Relaxed structures: Fm-3m CaF2(110) on P21/m In6S7(101)

4 cells of CaF2(110) on 1 of In6S7(101), with [1-10] along [010]; the film is strained by +1.3% and −2.9% in the plane and +0.6% along its normal. The learned potential PET-MAD placed the film on the substrate, for up to three pairs of terminations. DFT then relaxed up to 6 Å on each side of the interface, with the rest of the substrate held and the rest of the film rigid, and the same atoms of each slab alone.

The interface (40 Ca, 80 F, 48 In and 56 S atoms), relaxed in r2SCAN+rVV10:
224
Lattice="3.8858 0 0 0 21.0825 0 0 0 61.44" pbc="T T F"
S 1.073 14.095 6.585
S 2.38 20.191 6.793
In 3.014 12.636 7.165
S 2.938 7.623 7.543
In 0.434 19.171 7.858
In 2.946 10.03 7.995
In 0.888 1.82 8.197
S 3.172 16.926 8.471
S 0.986 4.717 9.008
In 1.081 15.174 9.001
In 0.994 7.288 9.257
S 1.003 9.969 9.633
S 3.007 13.546 9.671
S 0.883 19.563 10.328
S 2.901 1.765 10.585
In 2.922 4.443 10.727
In 2.839 18.006 10.921
S 2.929 7.061 11.135
S 1.167 16.048 11.496
In 2.941 10.323 11.923
In 2.914 14.188 12.186
In 0.971 1.657 12.302
S 0.971 4.184 12.516
S 0.971 12.516 12.75
S 2.914 18.686 13.454
In 0.971 20.322 13.634
In 2.914 7.137 13.721
S 0.971 8.772 13.902
S 2.914 14.942 14.605
S 2.914 2.192 14.84
In 2.914 4.719 15.053
In 0.971 13.271 15.169
In 0.971 17.07 15.546
S 2.914 11.405 15.853
S 0.971 20.421 16.249
In 0.971 9.482 16.397
In 0.971 1.963 16.608
S 0.971 4.576 16.751
S 2.914 7.938 17.052
S 0.971 14.028 17.597
S 2.914 17.39 17.898
In 2.914 20.003 18.04
In 2.914 12.484 18.252
S 2.914 1.545 18.4
S 0.971 10.561 18.795
In 2.914 4.896 19.103
In 2.914 8.696 19.479
In 0.971 17.248 19.595
S 0.971 19.775 19.809
S 0.971 7.025 20.044
S 2.914 13.194 20.747
In 0.971 14.83 20.928
In 2.914 1.645 21.015
S 0.971 3.28 21.195
S 2.914 9.45 21.899
S 2.914 17.782 22.133
In 2.914 20.31 22.347
In 0.971 7.779 22.463
In 0.971 11.579 22.839
S 2.914 5.914 23.147
S 0.971 14.93 23.542
In 0.971 3.991 23.69
In 0.971 17.554 23.902
S 0.971 20.167 24.044
S 2.914 2.447 24.346
S 0.971 8.537 24.89
S 2.914 11.899 25.191
In 2.914 14.511 25.334
In 2.914 6.993 25.545
S 2.914 17.136 25.693
S 0.971 5.069 26.089
In 2.914 20.487 26.397
In 2.914 3.204 26.773
In 0.971 11.756 26.889
S 0.971 14.283 27.103
S 0.971 1.533 27.337
S 2.914 7.703 28.04
In 0.971 9.338 28.221
In 2.914 17.236 28.308
S 0.971 18.871 28.488
S 2.914 3.958 29.192
S 2.914 12.291 29.426
In 2.914 14.818 29.64
In 0.971 2.287 29.756
In 0.975 6.12 29.965
S 3.089 0.379 30.396
S 0.965 9.392 30.859
In 0.898 19.579 30.977
In 0.964 12.009 31.222
S 0.974 14.661 31.389
S 2.805 18.005 31.533
S 1.069 2.944 32.176
S 2.928 6.397 32.307
In 2.885 9.104 32.728
In 3.006 1.389 32.797
S 2.916 11.705 32.991
S 1.264 20.657 33.486
In 0.988 6.231 33.894
In 2.303 14.449 33.919
In 2.245 18.38 33.959
S 0.9 8.685 34.455
S 0.289 17.16 34.833
S 3.288 2.41 35.167
In 1.395 3.983 35.513
F 1.926 5.421 37.284
F 1.86 13.279 37.404
F 1.492 2.946 37.497
Ca 3.834 6.908 37.598
F 1.863 10.729 37.567
Ca 3.804 11.992 37.584
F 1.905 16.04 37.584
F 1.906 18.626 37.56
F 1.745 0.298 37.694
Ca 3.683 1.355 37.723
F 1.894 7.973 37.652
Ca 3.845 17.291 37.654
Ca 1.869 14.636 39.338
Ca 1.785 4.143 39.442
F 3.771 5.463 39.355
Ca 1.865 9.437 39.436
F 3.804 13.31 39.41
F 3.658 2.803 39.47
F 3.815 8.096 39.498
F 3.802 10.704 39.479
F 3.818 15.929 39.494
F 3.794 18.588 39.514
Ca 1.826 19.867 39.456
F 3.743 0.105 39.566
F 1.834 5.443 41.339
F 1.808 0.186 41.407
Ca 3.743 1.462 41.415
F 1.782 2.823 41.359
Ca 3.781 6.777 41.39
F 1.847 8.058 41.384
F 1.847 10.703 41.389
Ca 3.79 12.043 41.381
F 1.847 13.332 41.356
F 1.851 15.96 41.381
Ca 3.789 17.252 41.395
F 1.844 18.598 41.402
F 3.776 0.155 43.3
F 3.776 2.796 43.3
Ca 1.833 4.111 43.3
F 3.776 5.426 43.3
F 3.776 8.067 43.3
Ca 1.833 9.382 43.3
F 3.776 10.696 43.3
F 3.776 13.338 43.3
Ca 1.833 14.653 43.3
F 3.776 15.967 43.3
F 3.776 18.608 43.3
Ca 1.833 19.923 43.3
F 1.833 0.161 45.229
Ca 3.776 1.476 45.229
F 1.833 2.791 45.229
F 1.833 5.432 45.229
Ca 3.776 6.747 45.229
F 1.833 8.061 45.229
F 1.833 10.702 45.229
Ca 3.776 12.017 45.229
F 1.833 13.332 45.229
F 1.833 15.973 45.229
Ca 3.776 17.288 45.229
F 1.833 18.602 45.229
F 3.776 0.155 47.159
F 3.776 2.796 47.159
Ca 1.833 4.111 47.159
F 3.776 5.426 47.159
F 3.776 8.067 47.159
Ca 1.833 9.382 47.159
F 3.776 10.696 47.159
F 3.776 13.338 47.159
Ca 1.833 14.653 47.159
F 3.776 15.967 47.159
F 3.776 18.608 47.159
Ca 1.833 19.923 47.159
F 1.833 0.161 49.088
Ca 3.776 1.476 49.089
F 1.833 2.791 49.088
F 1.833 5.432 49.088
Ca 3.776 6.747 49.089
F 1.833 8.061 49.088
F 1.833 10.702 49.088
Ca 3.776 12.017 49.089
F 1.833 13.332 49.088
F 1.833 15.973 49.088
Ca 3.776 17.288 49.089
F 1.833 18.602 49.088
F 3.777 0.157 51.028
F 3.777 2.792 51.029
Ca 1.833 4.111 50.999
F 3.777 5.427 51.028
F 3.777 8.063 51.029
Ca 1.833 9.381 50.999
F 3.777 10.698 51.028
F 3.777 13.334 51.029
Ca 1.833 14.652 50.999
F 3.777 15.969 51.028
F 3.777 18.604 51.029
Ca 1.833 19.923 50.999
F 1.835 0.166 52.926
F 1.834 2.784 52.926
F 1.835 5.436 52.926
F 1.834 8.055 52.926
F 1.835 10.707 52.926
F 1.834 13.325 52.926
F 1.835 15.978 52.926
F 1.834 18.596 52.926
Ca 3.776 1.475 53.017
Ca 3.776 6.745 53.017
Ca 3.776 12.016 53.017
Ca 3.776 17.287 53.017
Ca 1.836 4.109 54.721
Ca 1.836 9.38 54.721
Ca 1.836 14.65 54.721
Ca 1.836 19.921 54.721
F 3.779 0.1 54.886
F 3.779 2.845 54.894
F 3.779 5.37 54.886
F 3.779 8.115 54.894
F 3.779 10.641 54.886
F 3.779 13.386 54.894
F 3.779 15.912 54.886
F 3.779 18.656 54.894

The strained slab of Fm-3m CaF2(110) alone (40 Ca and 80 F atoms), relaxed in r2SCAN+rVV10:
120
Lattice="3.8858 0 0 0 21.0825 0 0 0 30.72" pbc="T T F"
F 1.849 0.196 6.688
F 1.849 2.73 6.689
F 1.849 5.467 6.688
F 1.849 8 6.689
F 1.849 10.738 6.688
F 1.849 13.271 6.689
F 1.849 16.008 6.688
F 1.849 18.541 6.689
Ca 3.791 1.464 6.839
Ca 3.791 6.734 6.839
Ca 3.791 12.005 6.839
Ca 3.791 17.275 6.839
F 3.791 0.139 8.639
F 3.791 2.789 8.639
Ca 1.848 4.099 8.552
F 3.791 5.409 8.639
F 3.791 8.06 8.639
Ca 1.848 9.37 8.552
F 3.791 10.68 8.639
F 3.791 13.331 8.639
Ca 1.848 14.64 8.552
F 3.791 15.95 8.639
F 3.791 18.601 8.639
Ca 1.848 19.911 8.552
F 1.848 0.148 10.535
F 1.848 2.78 10.535
F 1.848 5.418 10.535
F 1.848 8.051 10.535
F 1.848 10.689 10.535
F 1.848 13.322 10.535
F 1.848 15.96 10.535
F 1.848 18.592 10.535
Ca 3.791 1.464 10.564
Ca 3.791 6.735 10.564
Ca 3.791 12.005 10.564
Ca 3.791 17.276 10.564
F 3.79 0.144 12.466
F 3.791 2.785 12.466
Ca 1.847 4.1 12.466
F 3.79 5.414 12.466
F 3.791 8.056 12.466
Ca 1.847 9.371 12.466
F 3.79 10.685 12.466
F 3.791 13.326 12.466
Ca 1.847 14.641 12.466
F 3.79 15.956 12.466
F 3.791 18.597 12.466
Ca 1.847 19.912 12.466
F 1.848 0.15 14.395
Ca 3.79 1.465 14.395
F 1.847 2.779 14.395
F 1.848 5.42 14.395
Ca 3.79 6.735 14.395
F 1.847 8.05 14.395
F 1.848 10.691 14.395
Ca 3.79 12.006 14.395
F 1.847 13.32 14.395
F 1.848 15.961 14.395
Ca 3.79 17.277 14.395
F 1.847 18.591 14.395
F 3.79 0.144 16.325
F 3.791 2.785 16.325
Ca 1.847 4.1 16.325
F 3.79 5.414 16.325
F 3.791 8.056 16.325
Ca 1.847 9.371 16.325
F 3.79 10.685 16.325
F 3.791 13.326 16.325
Ca 1.847 14.641 16.325
F 3.79 15.956 16.325
F 3.791 18.597 16.325
Ca 1.847 19.912 16.325
F 1.848 0.15 18.254
Ca 3.79 1.465 18.254
F 1.847 2.779 18.254
F 1.848 5.42 18.254
Ca 3.79 6.735 18.254
F 1.847 8.05 18.254
F 1.848 10.691 18.254
Ca 3.79 12.006 18.254
F 1.847 13.32 18.254
F 1.848 15.961 18.254
Ca 3.79 17.277 18.254
F 1.847 18.591 18.254
F 3.791 0.145 20.194
F 3.792 2.781 20.195
Ca 1.848 4.099 20.165
F 3.791 5.416 20.194
F 3.792 8.052 20.195
Ca 1.848 9.37 20.165
F 3.791 10.686 20.194
F 3.792 13.322 20.195
Ca 1.848 14.641 20.165
F 3.791 15.957 20.194
F 3.792 18.593 20.195
Ca 1.848 19.911 20.165
F 1.849 0.154 22.092
F 1.849 2.773 22.092
F 1.849 5.425 22.092
F 1.849 8.043 22.092
F 1.849 10.696 22.092
F 1.849 13.314 22.092
F 1.849 15.966 22.092
F 1.849 18.585 22.092
Ca 3.791 1.463 22.182
Ca 3.791 6.734 22.182
Ca 3.791 12.005 22.182
Ca 3.791 17.275 22.182
Ca 1.85 4.098 23.887
Ca 1.85 9.368 23.887
Ca 1.85 14.639 23.887
Ca 1.85 19.909 23.887
F 3.794 0.088 24.052
F 3.793 2.833 24.06
F 3.794 5.359 24.052
F 3.793 8.104 24.06
F 3.794 10.63 24.052
F 3.793 13.374 24.06
F 3.794 15.9 24.052
F 3.793 18.645 24.06
